Relaxed point defects in Al2GeTe (I-42d)

Each is one defect in a periodic cell, named by the atoms that it adds and removes. Nearby atoms may have rearranged, and its site needn't be the most stable one. Unless it was free, the lattice is the bulk crystal's, which may come from another functional.

Mn in place of one Al atom (Al23Ge12MnTe12, charge -2, atomic moments summing to 4.1 μB), loosely relaxed in r2SCAN+rVV10:
48
Lattice="2.9817 -8.9451 -5.9622 2.9817 8.9451 -5.9622 8.9451 -2.9817 5.9622" pbc="T T T"
Ge 5.959 -2.939 -8.95
Ge 6.005 2.884 -8.982
Te 8.991 -0.033 -8.895
Al 4.469 -4.18 -7.464
Al 7.473 -1.734 -7.436
Al 4.479 1.792 -7.442
Te 6.039 -5.887 -6.058
Ge 8.963 -2.972 -5.951
Te 5.952 0 -5.953
Mn 4.418 -7.446 -4.522
Al 7.722 -4.472 -4.476
Al 13.686 -4.43 -4.493
Al 4.206 -1.486 -4.455
Al 10.205 -1.477 -4.465
Al 7.724 1.479 -4.473
Al 4.202 4.506 -4.47
Ge 8.935 -5.971 -2.975
Te 5.943 -3.003 -2.985
Te 11.916 -2.984 -2.967
Ge 2.96 -0.003 -2.969
Ge 8.943 -0.011 -2.972
Te 5.967 2.984 -3.021
Ge 8.936 5.938 -3.01
Al 10.422 -10.727 -1.508
Al 7.447 -7.217 -1.473
Al 4.403 -4.772 -1.487
Al 10.433 -4.739 -1.48
Al 1.413 -1.188 -1.463
Al 7.421 -1.242 -1.492
Al 10.433 1.248 -1.49
Al 4.475 1.252 -1.503
Al 7.443 4.723 -1.493
Ge 11.905 -11.849 0.023
Te 8.965 -8.953 -0.01
Ge 5.949 -5.964 -0.015
Ge 11.915 -5.971 0.017
Te 2.943 -2.955 -0.016
Te 8.933 -2.982 -0.01
Ge 5.94 -0.003 0.002
Ge 11.909 0.013 0.007
Te 8.936 2.988 -0.009
Al 10.724 -7.5 1.535
Al 7.196 -4.498 1.486
Al 4.701 -1.503 1.505
Al 10.683 -1.491 1.497
Al 7.19 1.5 1.483
Te 8.937 -5.981 2.955
Te 8.932 0.005 2.967

Mn in place of one Al atom (Al23Ge12MnTe12, charge -1, atomic moments summing to 4.3 μB), loosely relaxed in r2SCAN+rVV10:
48
Lattice="2.9817 -8.9451 -5.9622 2.9817 8.9451 -5.9622 8.9451 -2.9817 5.9622" pbc="T T T"
Ge 5.953 -2.953 -8.958
Ge 5.969 2.929 -8.966
Te 9.011 -0.063 -8.889
Al 4.474 -4.198 -7.465
Al 7.459 -1.747 -7.445
Al 4.465 1.781 -7.447
Te 6.026 -5.899 -6.03
Ge 8.961 -2.969 -5.952
Te 5.953 0 -5.959
Te 5.935 5.986 -5.965
Ge 2.985 -8.877 -5.94
Mn 4.389 -7.448 -4.469
Al 7.72 -4.466 -4.48
Al 13.685 -4.434 -4.505
Al 4.21 -1.49 -4.466
Al 10.203 -1.477 -4.468
Al 7.711 1.492 -4.485
Al 4.209 4.494 -4.475
Ge 8.936 -5.971 -2.981
Te 5.948 -2.996 -2.982
Te 11.92 -2.983 -2.971
Ge 2.966 -0.007 -2.972
Ge 8.939 0.001 -2.983
Te 5.966 2.986 -3.003
Te 11.913 2.962 -2.997
Al 10.428 -10.719 -1.496
Al 7.456 -7.227 -1.483
Al 4.408 -4.743 -1.498
Al 10.431 -4.73 -1.491
Al 1.424 -1.209 -1.48
Al 7.436 -1.241 -1.499
Al 10.423 1.247 -1.489
Al 4.471 1.257 -1.505
Al 7.452 4.73 -1.495
Te 8.961 -8.942 0.006
Ge 5.95 -5.961 -0.027
Ge 11.917 -5.969 0.006
Te 8.935 -2.981 -0.003
Ge 5.947 -0.002 -0.005
Ge 11.903 0.008 0.011
Te 8.932 2.986 -0.001
Al 10.711 -7.477 1.52
Al 7.199 -4.5 1.48
Al 4.721 -1.51 1.493
Al 10.677 -1.488 1.503
Al 7.194 1.489 1.485
Ge 5.97 -3.004 2.96
Te 8.928 0.003 2.981

Mn in place of one Al atom (Al23Ge12MnTe12, charge +1, atomic moments summing to 3.2 μB), loosely relaxed in r2SCAN+rVV10:
48
Lattice="2.9817 -8.9451 -5.9622 2.9817 8.9451 -5.9622 8.9451 -2.9817 5.9622" pbc="T T T"
Ge 5.971 -2.983 -8.953
Ge 5.903 2.872 -9.006
Te 8.957 -0.099 -8.912
Al 4.468 -4.196 -7.474
Al 7.435 -1.773 -7.426
Al 4.439 1.692 -7.434
Te 5.99 -5.921 -6.011
Te 11.899 0.016 -5.957
Ge 8.93 2.972 -5.973
Ge 8.96 -2.989 -5.949
Ge 14.855 -2.897 -5.886
Te 5.948 -0.018 -5.942
Mn 4.396 -7.454 -4.462
Al 7.707 -4.464 -4.472
Al 4.2 -1.492 -4.454
Al 10.175 -1.487 -4.463
Al 7.695 1.488 -4.48
Al 4.232 4.476 -4.485
Al 13.646 -4.452 -4.424
Ge 8.929 -5.98 -2.986
Te 5.951 -2.987 -2.987
Te 11.877 -3.003 -2.956
Ge 2.975 0.023 -2.973
Ge 8.943 0.014 -2.984
Te 5.975 2.997 -2.993
Ge 8.979 5.942 -2.965
Al 4.466 -4.772 -1.558
Al 10.427 -10.6 -1.508
Al 7.432 -7.216 -1.515
Al 10.391 -4.735 -1.479
Al 7.451 -1.23 -1.5
Al 10.447 1.248 -1.505
Al 4.486 1.263 -1.513
Al 7.461 4.722 -1.486
Al 1.511 -1.183 -1.44
Ge 11.925 -5.95 -0.006
Te 2.99 -2.998 -0.024
Te 8.935 -2.97 0
Ge 5.965 0.018 -0.011
Ge 11.922 0.011 -0.003
Te 8.969 2.996 -0.002
Al 10.685 -7.448 1.457
Al 7.222 -4.486 1.464
Al 4.759 -1.512 1.461
Al 10.686 -1.481 1.485
Al 7.207 1.51 1.472
Te 8.968 -5.937 3.014
Te 8.946 0.028 2.964

Pd in place of one Al atom (Al23Ge12PdTe12, charge -1), relaxed in r2SCAN+rVV10:
48
Lattice="2.9817 -8.9451 -5.9622 2.9817 8.9451 -5.9622 8.9451 -2.9817 5.9622" pbc="T T T"
Ge 5.902 2.737 -9.073
Ge 5.979 -2.923 -8.967
Te 8.976 -0.023 -8.865
Al 4.535 -4.202 -7.462
Al 7.493 -1.735 -7.447
Al 4.433 1.686 -7.427
Te 6.008 -5.919 -6.027
Ge 2.999 -3.001 -5.96
Ge 2.98 3.005 -5.958
Ge 8.964 -2.984 -5.945
Te 5.946 -0.03 -5.929
Te 11.909 0.01 -5.948
Ge 14.792 -2.746 -5.837
Pd 4.458 -7.5 -4.495
Al 7.72 -4.513 -4.517
Al 13.653 -4.399 -4.454
Al 10.183 -1.487 -4.458
Al 7.713 1.487 -4.489
Al 4.227 4.52 -4.489
Al 4.193 -1.51 -4.426
Ge 8.934 -5.987 -2.984
Te 5.957 -3.031 -2.997
Ge 2.984 0.034 -2.954
Ge 8.938 0.006 -2.972
Te 5.986 3.01 -3.022
Te 11.86 -3.014 -2.935
Al 4.445 -4.866 -1.595
Al 10.368 -10.659 -1.54
Al 7.461 -7.251 -1.5
Al 10.406 -4.768 -1.465
Al 7.428 -1.25 -1.494
Al 4.495 1.314 -1.501
Al 10.448 1.264 -1.503
Al 7.463 4.735 -1.488
Al 1.463 -1.06 -1.366
Te 2.966 -2.984 -0.072
Ge 5.974 -5.985 -0.03
Te 8.941 -2.981 0.004
Ge 5.942 0.005 -0.009
Te 8.952 2.993 -0.001
Al 10.72 -7.512 1.471
Al 7.201 -4.492 1.473
Al 4.682 -1.482 1.485
Al 10.687 -1.469 1.503
Al 7.201 1.488 1.479
Ge 5.944 -2.997 2.934
Te 8.982 -5.912 3.028
Te 8.944 0.029 2.979

Pd in place of one Al atom (Al23Ge12PdTe12, charge +1, atomic moments summing to 1.2 μB), relaxed in r2SCAN+rVV10:
48
Lattice="2.9817 -8.9451 -5.9622 2.9817 8.9451 -5.9622 8.9451 -2.9817 5.9622" pbc="T T T"
Ge 5.908 2.86 -9.042
Ge 5.999 -2.987 -8.95
Te 8.959 -0.078 -8.886
Al 4.456 -4.2 -7.483
Al 7.459 -1.763 -7.427
Al 4.45 1.646 -7.448
Te 5.924 -5.92 -5.978
Te 11.894 0.003 -5.96
Ge 3.006 2.997 -5.989
Ge 8.947 2.967 -5.973
Ge 2.942 -8.788 -5.851
Ge 8.96 -3.011 -5.942
Te 5.962 -0.028 -5.94
Al 7.677 -4.492 -4.481
Al 10.163 -1.49 -4.459
Al 7.704 1.492 -4.474
Al 4.251 4.474 -4.49
Pd 4.417 -7.479 -4.438
Al 13.655 -4.442 -4.402
Al 4.197 -1.494 -4.446
Ge 8.928 -5.987 -2.991
Te 5.952 -2.994 -2.992
Te 11.875 -3.011 -2.962
Ge 2.981 0.039 -2.976
Ge 8.941 0.011 -2.977
Te 5.972 2.99 -2.985
Ge 8.964 5.942 -2.975
Al 4.484 -4.791 -1.562
Al 10.406 -10.61 -1.516
Al 7.432 -7.228 -1.518
Al 10.374 -4.735 -1.479
Al 7.433 -1.225 -1.499
Al 4.46 1.288 -1.486
Al 10.453 1.252 -1.511
Al 7.463 4.716 -1.485
Al 1.517 -1.148 -1.423
Ge 11.926 -5.941 -0.018
Te 2.988 -2.993 -0.035
Te 8.931 -2.963 -0.008
Ge 5.948 0.025 -0.01
Te 8.986 3 -0.002
Al 10.675 -7.453 1.424
Al 7.22 -4.479 1.464
Al 4.738 -1.494 1.474
Al 10.695 -1.482 1.466
Al 7.209 1.51 1.466
Te 8.982 -5.926 3.019
Te 8.952 0.018 2.952

Pd in place of one Al atom (Al23Ge12PdTe12, charge +3), relaxed in r2SCAN+rVV10:
48
Lattice="2.9817 -8.9451 -5.9622 2.9817 8.9451 -5.9622 8.9451 -2.9817 5.9622" pbc="T T T"
Ge 6.026 -3.072 -8.919
Te 8.93 -0.156 -8.876
Al 4.378 -4.204 -7.506
Al 4.479 1.597 -7.477
Al 7.443 -1.821 -7.393
Te 11.879 0.003 -5.951
Ge 3.061 2.983 -6.021
Ge 8.931 2.973 -5.954
Te 5.791 -5.946 -5.929
Ge 8.959 -3.076 -5.904
Te 5.996 -0.035 -5.948
Ge 3.013 -8.813 -5.843
Al 4.21 -1.469 -4.462
Al 7.703 1.493 -4.454
Al 4.292 4.435 -4.494
Al 7.602 -4.505 -4.44
Al 10.153 -1.509 -4.448
Pd 4.387 -7.471 -4.333
Al 13.692 -4.464 -4.333
Ge 2.926 -5.979 -3.073
Ge 8.915 -6.003 -2.98
Te 5.939 -2.965 -2.972
Te 11.89 -3.035 -2.962
Ge 8.959 0.011 -2.97
Ge 2.99 0.057 -2.987
Te 5.971 2.964 -2.944
Ge 8.991 5.939 -2.922
Al 10.436 -10.565 -1.489
Al 7.387 -7.23 -1.528
Al 4.492 -4.73 -1.527
Al 10.332 -4.718 -1.474
Al 1.555 -1.18 -1.456
Al 7.435 -1.196 -1.499
Al 10.462 1.247 -1.501
Al 4.425 1.285 -1.457
Al 7.471 4.691 -1.476
Ge 11.915 -5.917 -0.013
Te 3.008 -2.976 -0.002
Te 8.92 -2.949 -0.002
Ge 5.947 0.04 0.003
Te 9.031 3.011 0.017
Al 10.601 -7.383 1.413
Al 10.703 -1.487 1.429
Al 7.224 -4.467 1.463
Al 4.772 -1.493 1.49
Al 7.216 1.54 1.451
Te 8.95 0.004 2.92
Te 8.966 -5.912 3.035

Pd in place of one Al atom (Al23Ge12PdTe12, charge -3), loosely relaxed in r2SCAN+rVV10:
48
Lattice="2.9817 -8.9451 -5.9622 2.9817 8.9451 -5.9622 8.9451 -2.9817 5.9622" pbc="T T T"
Ge 5.968 -2.925 -8.955
Te 9.011 -0.061 -8.905
Al 7.519 -1.728 -7.461
Al 4.551 1.871 -7.493
Al 4.528 -4.194 -7.437
Te 6.042 -5.883 -6.015
Te 5.964 -0.006 -5.956
Ge 2.986 2.993 -5.964
Ge 2.962 -8.744 -5.881
Ge 2.981 -3.004 -5.933
Ge 8.993 -2.966 -5.941
Pd 4.61 -7.542 -4.591
Al 7.744 -4.491 -4.508
Al 13.723 -4.405 -4.539
Al 10.253 -1.482 -4.471
Al 7.732 1.484 -4.494
Al 4.218 4.516 -4.474
Al 4.224 -1.495 -4.448
Ge 3.135 -6.208 -3.173
Ge 8.937 -5.995 -2.974
Te 5.951 -3.031 -2.984
Ge 8.951 -0.021 -2.983
Te 11.929 2.94 -3.012
Te 5.982 2.97 -3.012
Te 11.944 -2.986 -2.949
Ge 2.966 -0.013 -2.948
Al 10.412 -10.75 -1.515
Al 7.419 -7.264 -1.507
Al 4.3 -4.822 -1.547
Al 10.449 -4.75 -1.493
Al 7.415 -1.252 -1.508
Al 10.433 1.248 -1.496
Al 7.464 4.717 -1.499
Al 1.364 -1.11 -1.409
Al 4.426 1.279 -1.447
Ge 5.922 -5.959 -0.068
Te 8.974 -8.927 0
Te 8.94 -2.99 -0.007
Te 2.926 -2.923 -0.01
Ge 5.924 -0.032 0.007
Te 8.926 2.965 0.011
Al 7.205 -4.548 1.46
Al 4.686 -1.522 1.531
Al 10.704 -1.491 1.499
Al 7.189 1.456 1.488
Al 10.763 -7.538 1.573
Ge 5.978 -3.042 2.927
Te 8.953 -0.002 2.987

Pd in place of one Al atom (Al23Ge12PdTe12, charge -2, atomic moments summing to 0.5 μB), relaxed in r2SCAN+rVV10:
48
Lattice="2.9817 -8.9451 -5.9622 2.9817 8.9451 -5.9622 8.9451 -2.9817 5.9622" pbc="T T T"
Ge 6.002 2.767 -9.09
Ge 5.981 -2.931 -8.964
Te 8.992 -0.043 -8.889
Al 4.54 -4.206 -7.452
Al 7.515 -1.74 -7.457
Al 4.491 1.764 -7.463
Te 6.026 -5.903 -6.011
Ge 3.001 -3.001 -5.956
Ge 2.987 2.99 -5.961
Ge 8.99 -2.979 -5.945
Te 5.964 -0.02 -5.949
Pd 4.512 -7.511 -4.529
Al 7.741 -4.505 -4.517
Al 13.698 -4.411 -4.504
Al 10.227 -1.485 -4.469
Al 7.729 1.482 -4.496
Al 4.228 4.509 -4.484
Al 4.215 -1.501 -4.443
Ge 8.942 -5.995 -2.981
Te 5.964 -3.029 -2.998
Te 11.912 -3.003 -2.952
Ge 8.95 -0.01 -2.981
Te 5.988 2.983 -3.017
Ge 2.982 0.004 -2.949
Al 4.4 -4.838 -1.575
Al 10.4 -10.72 -1.528
Al 7.449 -7.268 -1.508
Al 10.437 -4.76 -1.487
Al 7.429 -1.253 -1.502
Al 10.448 1.249 -1.501
Al 4.468 1.297 -1.474
Al 7.473 4.721 -1.496
Al 1.419 -1.104 -1.392
Ge 5.962 -5.979 -0.052
Te 8.964 -8.937 0.002
Te 2.958 -2.97 -0.044
Te 8.949 -2.99 -0.004
Ge 5.938 -0.018 -0.002
Te 8.945 2.97 0.001
Ge 11.874 -11.729 0.094
Al 10.744 -7.516 1.509
Al 7.212 -4.523 1.465
Al 4.684 -1.503 1.507
Al 10.701 -1.487 1.504
Al 7.202 1.466 1.483
Ge 5.964 -3.023 2.923
Te 8.976 -5.961 2.986
Te 8.953 0.006 2.984

Pd in place of one Al atom (Al23Ge12PdTe12, atomic moments summing to 0.6 μB), relaxed in r2SCAN+rVV10:
48
Lattice="2.9817 -8.9451 -5.9622 2.9817 8.9451 -5.9622 8.9451 -2.9817 5.9622" pbc="T T T"
Ge 5.901 0.175 -11.786
Ge 5.981 -2.95 -8.966
Ge 5.889 2.779 -9.019
Te 8.891 -0.062 -8.9
Al 4.51 -4.191 -7.479
Al 7.46 -1.771 -7.423
Al 4.429 1.653 -7.408
Te 6.002 -5.902 -6.055
Ge 2.996 -2.989 -5.969
Te 11.889 0.008 -5.969
Ge 2.982 3.003 -5.962
Ge 8.968 -2.994 -5.939
Te 5.949 -0.039 -5.92
Pd 4.445 -7.414 -4.488
Al 7.709 -4.503 -4.504
Al 10.175 -1.489 -4.453
Al 7.708 1.487 -4.484
Al 4.235 4.501 -4.487
Al 13.651 -4.418 -4.421
Al 4.191 -1.511 -4.43
Ge 8.922 -5.997 -2.991
Te 5.954 -3.022 -2.996
Ge 2.983 0.033 -2.964
Ge 8.937 0.01 -2.973
Te 5.991 3.009 -3.016
Te 11.856 -3.02 -2.938
Al 4.463 -4.823 -1.572
Al 10.428 -10.604 -1.515
Al 7.416 -7.249 -1.537
Al 10.386 -4.771 -1.468
Al 7.432 -1.246 -1.495
Al 4.494 1.302 -1.514
Al 10.45 1.256 -1.505
Al 7.467 4.735 -1.485
Al 1.495 -1.114 -1.401
Ge 5.969 -5.983 -0.02
Te 2.98 -2.991 -0.049
Te 8.938 -2.978 -0.001
Ge 5.948 0.016 -0.014
Te 8.973 3.007 -0.003
Al 10.712 -7.501 1.44
Al 7.211 -4.482 1.469
Al 4.705 -1.478 1.482
Al 10.689 -1.477 1.49
Al 7.207 1.502 1.468
Te 8.987 -5.929 3.019
Ge 5.982 -2.981 2.98
Te 8.954 0.037 2.963

Pd in place of one Al atom (Al23Ge12PdTe12, charge +2, atomic moments summing to 0.6 μB), relaxed in r2SCAN+rVV10:
48
Lattice="2.9817 -8.9451 -5.9622 2.9817 8.9451 -5.9622 8.9451 -2.9817 5.9622" pbc="T T T"
Ge 6.005 -3.014 -8.953
Ge 5.898 2.884 -9.027
Te 8.892 -0.129 -8.909
Al 4.435 -4.191 -7.505
Al 7.436 -1.801 -7.407
Al 4.45 1.631 -7.446
Te 5.875 -5.931 -5.998
Te 11.88 0.008 -5.979
Ge 3.01 2.996 -5.996
Ge 8.93 2.97 -5.971
Ge 2.968 -8.825 -5.86
Ge 8.962 -3.037 -5.93
Te 5.968 -0.032 -5.943
Al 7.647 -4.501 -4.475
Al 4.199 -1.488 -4.457
Al 10.159 -1.495 -4.461
Al 7.695 1.493 -4.474
Al 4.264 4.46 -4.499
Pd 4.395 -7.458 -4.421
Al 13.661 -4.448 -4.375
Ge 8.916 -6.001 -2.995
Te 5.946 -2.985 -2.995
Te 11.872 -3.016 -2.963
Ge 2.98 0.04 -2.987
Ge 8.942 0.015 -2.985
Te 5.971 2.987 -2.977
Al 7.386 -7.23 -1.55
Al 4.486 -4.762 -1.559
Al 10.44 -10.555 -1.515
Al 10.353 -4.735 -1.485
Al 1.538 -1.183 -1.457
Al 7.437 -1.217 -1.507
Al 10.456 1.246 -1.518
Al 4.45 1.281 -1.494
Al 7.468 4.712 -1.49
Ge 11.924 -5.931 -0.027
Te 2.998 -2.992 -0.033
Te 8.927 -2.958 -0.013
Ge 5.952 0.032 -0.016
Te 9.007 3.01 -0.009
Al 10.657 -7.433 1.402
Al 7.226 -4.476 1.449
Al 7.213 1.528 1.446
Al 4.747 -1.488 1.467
Al 10.696 -1.486 1.452
Te 8.953 0.03 2.928
Te 8.978 -5.931 3.013
Ge 6.008 -2.995 3.011

Hg in place of one Al atom (Al23Ge12HgTe12, charge -1), relaxed in r2SCAN+rVV10:
48
Lattice="2.9817 -8.9451 -5.9622 2.9817 8.9451 -5.9622 8.9451 -2.9817 5.9622" pbc="T T T"
Ge 5.992 -2.948 -8.938
Ge 5.856 3.165 -8.774
Al 7.535 -1.717 -7.474
Al 4.554 -4.228 -7.431
Al 4.436 1.783 -7.386
Te 6.018 -5.945 -5.984
Ge 3.023 -2.984 -5.971
Te 5.993 0.011 -5.981
Ge 8.977 -2.972 -5.95
Hg 3.756 -7.431 -4.492
Al 7.733 -4.501 -4.513
Al 13.667 -4.51 -4.507
Al 4.255 -1.479 -4.485
Al 10.222 -1.484 -4.469
Al 7.726 1.497 -4.478
Al 4.222 4.489 -4.463
Ge 8.962 -5.967 -2.979
Te 5.994 -2.991 -2.999
Te 11.967 -2.972 -2.983
Ge 3.029 0.008 -2.987
Ge 8.958 -0.003 -2.986
Te 5.981 2.981 -2.999
Te 6 -8.933 -2.95
Al 10.391 -10.725 -1.551
Al 1.531 -1.287 -1.557
Al 7.492 -7.255 -1.496
Al 10.477 -4.735 -1.506
Al 7.463 -1.243 -1.494
Al 10.434 1.242 -1.485
Al 4.485 1.278 -1.47
Al 7.464 4.731 -1.495
Al 4.525 -4.692 -1.445
Ge 11.83 5.796 -0.183
Te 9.005 -8.961 0.02
Ge 6.012 -5.989 -0.012
Te 2.987 -2.969 0.01
Te 8.962 -2.991 -0.006
Ge 5.959 -0.023 -0.004
Te 8.914 2.951 0
Ge 11.877 0.01 0.057
Al 10.685 -7.402 1.508
Al 7.193 -4.462 1.472
Al 10.662 -1.496 1.533
Al 4.671 -1.447 1.519
Al 7.191 1.463 1.496
Te 8.907 -5.954 2.944
Ge 5.917 -2.983 2.919
Te 8.943 0 3.011

Hg in place of one Al atom (Al23Ge12HgTe12, charge +1), relaxed in r2SCAN+rVV10:
48
Lattice="2.9817 -8.9451 -5.9622 2.9817 8.9451 -5.9622 8.9451 -2.9817 5.9622" pbc="T T T"
Ge 5.988 -2.954 -8.931
Te 9.002 -0.021 -8.817
Ge 5.86 3.088 -8.781
Al 4.549 -4.223 -7.43
Al 7.498 -1.747 -7.435
Al 4.443 1.698 -7.383
Ge 3.03 -2.957 -5.966
Te 5.995 -5.928 -5.939
Ge 8.972 -2.992 -5.92
Te 5.98 -0.009 -5.931
Te 5.936 5.979 -5.946
Hg 3.974 -7.597 -4.482
Al 7.72 -4.493 -4.476
Al 13.608 -4.538 -4.476
Al 10.21 -1.487 -4.465
Al 7.715 1.501 -4.465
Al 4.229 4.478 -4.454
Al 4.237 -1.485 -4.44
Ge 8.966 -5.967 -2.96
Te 5.983 -2.984 -2.965
Te 11.935 -2.985 -2.967
Ge 3.01 0.038 -2.961
Ge 8.954 0 -2.979
Te 5.971 2.986 -2.979
Ge 8.904 5.952 -3.019
Al 10.372 -10.654 -1.584
Al 7.499 -7.216 -1.47
Al 10.453 -4.724 -1.488
Al 1.528 -1.229 -1.519
Al 7.458 -1.227 -1.487
Al 4.471 1.299 -1.465
Al 10.448 1.25 -1.518
Al 7.452 4.727 -1.488
Al 4.519 -4.689 -1.448
Ge 11.724 5.818 -0.142
Te 8.982 -8.958 0.019
Ge 5.996 -5.978 0.018
Te 8.953 -2.974 0.004
Ge 5.949 0.002 0.008
Ge 11.894 0.035 0.037
Te 8.91 2.94 -0.011
Al 10.727 -7.447 1.439
Al 7.219 -4.463 1.467
Al 4.679 -1.458 1.482
Al 10.674 -1.485 1.507
Al 7.194 1.473 1.498
Te 8.972 -5.959 2.969
Te 8.957 0.021 3.005

Hg in place of one Al atom (Al23Ge12HgTe12, atomic moments summing to 0.6 μB), relaxed in r2SCAN+rVV10:
48
Lattice="2.9817 -8.9451 -5.9622 2.9817 8.9451 -5.9622 8.9451 -2.9817 5.9622" pbc="T T T"
Ge 5.993 -2.951 -8.939
Te 8.991 0.004 -8.879
Ge 5.842 3.132 -8.772
Al 7.521 -1.728 -7.463
Al 4.554 -4.225 -7.438
Al 4.431 1.732 -7.378
Te 6.013 -5.932 -5.973
Ge 3.032 -2.969 -5.979
Te 5.99 0.001 -5.961
Te 5.953 5.979 -5.954
Ge 8.974 -2.978 -5.945
Hg 3.863 -7.498 -4.504
Al 7.733 -4.496 -4.501
Al 13.633 -4.527 -4.486
Al 4.25 -1.484 -4.469
Al 10.213 -1.485 -4.473
Al 7.721 1.499 -4.475
Al 4.229 4.484 -4.459
Ge 8.967 -5.966 -2.978
Te 5.993 -2.986 -2.991
Te 11.949 -2.977 -2.98
Ge 3.028 0.023 -2.983
Ge 8.958 -0.002 -2.989
Te 5.977 2.982 -2.994
Al 10.373 -10.686 -1.578
Al 7.494 -7.233 -1.495
Al 4.525 -4.684 -1.451
Al 10.465 -4.73 -1.502
Al 1.539 -1.245 -1.536
Al 7.463 -1.234 -1.494
Al 10.437 1.246 -1.503
Al 4.484 1.286 -1.471
Al 7.457 4.728 -1.497
Ge 11.759 5.801 -0.172
Te 8.987 -8.957 0.011
Ge 6.004 -5.987 -0.005
Te 8.961 -2.981 -0.008
Ge 5.96 -0.008 -0.002
Ge 11.883 0.027 0.046
Te 8.913 2.948 -0.01
Al 10.704 -7.421 1.455
Al 7.21 -4.465 1.46
Al 4.682 -1.452 1.495
Al 10.669 -1.493 1.518
Al 7.197 1.468 1.496
Ge 5.92 -2.996 2.921
Te 8.949 -5.956 2.963
Te 8.955 0.009 3.005
